Relaxed structures: P-3m1 SrMg2As2(0001) on P63/mmc MoS2(0001)

4 cells of SrMg2As2(0001) on 7 of MoS2(0001), with [2-1-10] along [5-4-10]; the film is strained by −4.6% and −4.6% in the plane and +2.7% along its normal. The learned potential PET-MAD placed the film on the substrate, for up to three pairs of terminations. DFT then relaxed up to 6 Å on each side of the interface, with the rest of the substrate held and the rest of the film rigid, and the same atoms of each slab alone.

The interface (24 As, 24 Mg, 28 Mo, 56 S and 12 Sr atoms), relaxed in r2SCAN+rVV10:
144
Lattice="-1.5874 8.2483 0 -6.3495 -5.4989 0 0 0 60.48" pbc="T T F"
S -6.351 -1.832 7.73
S -3.176 -1.832 7.73
S -4.763 0.918 7.73
S -1.589 0.918 7.73
S -6.351 3.667 7.73
S -3.176 3.667 7.73
S -1.589 6.417 7.73
Mo -6.352 -3.666 9.286
Mo -4.764 -0.916 9.286
Mo -1.59 -0.916 9.286
Mo -6.352 1.833 9.286
Mo -3.177 1.833 9.286
Mo -4.764 4.583 9.286
Mo -1.59 4.583 9.286
S -6.352 -1.831 10.841
S -3.177 -1.831 10.841
S -4.764 0.918 10.841
S -1.589 0.918 10.841
S -6.352 3.668 10.841
S -3.177 3.668 10.841
S -1.589 6.417 10.841
S -6.349 -3.666 13.891
S -4.762 -0.916 13.891
S -1.587 -0.916 13.891
S -6.349 1.833 13.891
S -3.175 1.833 13.891
S -4.762 4.582 13.891
S -1.587 4.582 13.891
Mo -6.349 -1.833 15.447
Mo -3.175 -1.833 15.447
Mo -4.762 0.916 15.447
Mo -1.587 0.916 15.447
Mo -6.349 3.666 15.447
Mo -3.175 3.666 15.447
Mo -1.587 6.415 15.447
S -6.349 -3.666 17.003
S -4.762 -0.916 17.003
S -1.587 -0.916 17.003
S -6.349 1.833 17.003
S -3.175 1.833 17.003
S -4.762 4.582 17.003
S -1.587 4.582 17.003
S -6.349 -1.833 20.092
S -3.175 -1.833 20.092
S -4.762 0.916 20.092
S -1.587 0.916 20.092
S -6.349 3.666 20.092
S -3.175 3.666 20.092
S -1.587 6.415 20.092
Mo -6.349 -3.666 21.648
Mo -4.762 -0.916 21.648
Mo -1.587 -0.916 21.648
Mo -6.349 1.833 21.648
Mo -3.175 1.833 21.648
Mo -4.762 4.582 21.648
Mo -1.587 4.582 21.648
S -6.349 -1.833 23.204
S -3.175 -1.833 23.204
S -4.762 0.916 23.204
S -1.587 0.916 23.204
S -6.349 3.666 23.204
S -3.175 3.666 23.204
S -1.587 6.415 23.204
S -4.753 -0.906 26.231
S -6.331 -3.662 26.265
S -1.574 -0.895 26.267
S -6.35 1.839 26.267
S -3.16 1.844 26.255
S -4.753 4.588 26.255
S -1.582 4.596 26.257
Mo -6.332 -1.819 27.798
Mo -3.173 -1.817 27.797
Mo -4.752 0.916 27.798
Mo -1.579 0.94 27.823
Mo -6.327 3.672 27.822
Mo -3.166 3.675 27.809
Mo -1.587 6.418 27.825
S -4.752 -0.907 29.34
S -6.315 -3.642 29.378
S -1.6 -0.892 29.377
S -6.339 1.818 29.378
S -3.179 1.843 29.374
S -4.745 4.606 29.372
S -1.573 4.58 29.374
Mg -5.546 -3.172 32.017
Mg -2.296 -0.423 32.017
Mg -6.303 1.018 32.018
Mg -3.123 3.728 32.009
As -4.716 -0.862 32.79
As -1.562 1.88 32.854
As -5.504 3.284 32.851
As -2.316 6 32.863
Sr -6.301 -5.439 34.835
Sr -3.124 -2.682 34.829
Sr -7.088 -1.324 34.83
Sr -3.93 1.432 34.83
As -5.505 -3.148 36.848
As -2.333 -0.397 36.847
As -6.301 0.975 36.848
As -3.126 3.726 36.846
Mg -4.714 -0.858 37.691
Mg -1.539 1.891 37.691
Mg -5.508 3.266 37.691
Mg -2.333 6.016 37.691
Mg -5.507 -3.15 39.588
Mg -2.332 -0.4 39.588
Mg -6.301 0.975 39.588
Mg -3.126 3.724 39.588
As -4.713 -0.858 40.438
As -1.538 1.891 40.438
As -5.507 3.266 40.438
As -2.332 6.015 40.438
Sr -6.3 -5.441 42.434
Sr -3.126 -2.691 42.434
Sr -7.094 -1.316 42.434
Sr -3.919 1.433 42.434
As -5.507 -3.149 44.432
As -2.332 -0.4 44.432
As -6.301 0.975 44.432
As -3.126 3.724 44.432
Mg -4.714 -0.858 45.282
Mg -1.539 1.891 45.282
Mg -5.508 3.266 45.282
Mg -2.333 6.016 45.282
Mg -5.507 -3.15 47.179
Mg -2.332 -0.4 47.179
Mg -6.301 0.975 47.179
Mg -3.126 3.724 47.179
As -4.713 -0.858 48.029
As -1.538 1.891 48.029
As -5.507 3.266 48.029
As -2.332 6.015 48.029
Sr -6.299 -5.438 50.01
Sr -3.124 -2.689 50.01
Sr -7.092 -1.314 50.01
Sr -3.918 1.435 50.01
As -5.507 -3.15 52.06
As -2.333 -0.401 52.06
As -6.301 0.974 52.06
As -3.126 3.723 52.06
Mg -4.715 -0.858 52.769
Mg -1.54 1.892 52.769
Mg -5.509 3.267 52.769
Mg -2.334 6.016 52.769

The strained slab of P-3m1 SrMg2As2(0001) alone (24 As, 24 Mg and 12 Sr atoms), relaxed in r2SCAN+rVV10:
60
Lattice="-1.5874 8.2483 0 -6.3495 -5.4989 0 0 0 34.56" pbc="T T F"
Mg -5.51 -3.147 6.945
Mg -2.336 -0.397 6.945
Mg -6.305 0.978 6.945
Mg -3.129 3.727 6.946
As -4.716 -0.855 7.653
As -1.541 1.894 7.659
As -5.51 3.269 7.657
As -2.335 6.018 7.659
Sr -6.301 -5.438 9.704
Sr -3.125 -2.689 9.704
Sr -7.093 -1.314 9.705
Sr -3.921 1.435 9.704
As -5.504 -3.146 11.686
As -2.33 -0.396 11.685
As -6.298 0.978 11.686
As -3.123 3.727 11.685
Mg -4.71 -0.855 12.537
Mg -1.536 1.894 12.537
Mg -5.504 3.269 12.537
Mg -2.329 6.019 12.537
Mg -5.504 -3.147 14.434
Mg -2.329 -0.397 14.434
Mg -6.298 0.977 14.434
Mg -3.123 3.727 14.434
As -4.71 -0.855 15.284
As -1.535 1.894 15.284
As -5.503 3.269 15.284
As -2.329 6.018 15.284
Sr -6.297 -5.438 17.28
Sr -3.122 -2.688 17.28
Sr -7.091 -1.313 17.28
Sr -3.916 1.436 17.28
As -5.504 -3.146 19.278
As -2.329 -0.397 19.278
As -6.297 0.978 19.278
As -3.123 3.727 19.278
Mg -4.71 -0.855 20.128
Mg -1.536 1.894 20.128
Mg -5.504 3.269 20.128
Mg -2.329 6.019 20.128
Mg -5.504 -3.147 22.025
Mg -2.329 -0.397 22.025
Mg -6.298 0.977 22.025
Mg -3.123 3.727 22.025
As -4.71 -0.855 22.875
As -1.535 1.894 22.875
As -5.503 3.269 22.875
As -2.329 6.018 22.875
Sr -6.295 -5.436 24.856
Sr -3.12 -2.686 24.856
Sr -7.089 -1.311 24.856
Sr -3.914 1.438 24.856
As -5.504 -3.147 26.906
As -2.329 -0.398 26.906
As -6.298 0.977 26.906
As -3.123 3.726 26.906
Mg -4.712 -0.855 27.615
Mg -1.537 1.895 27.615
Mg -5.505 3.27 27.615
Mg -2.331 6.019 27.615
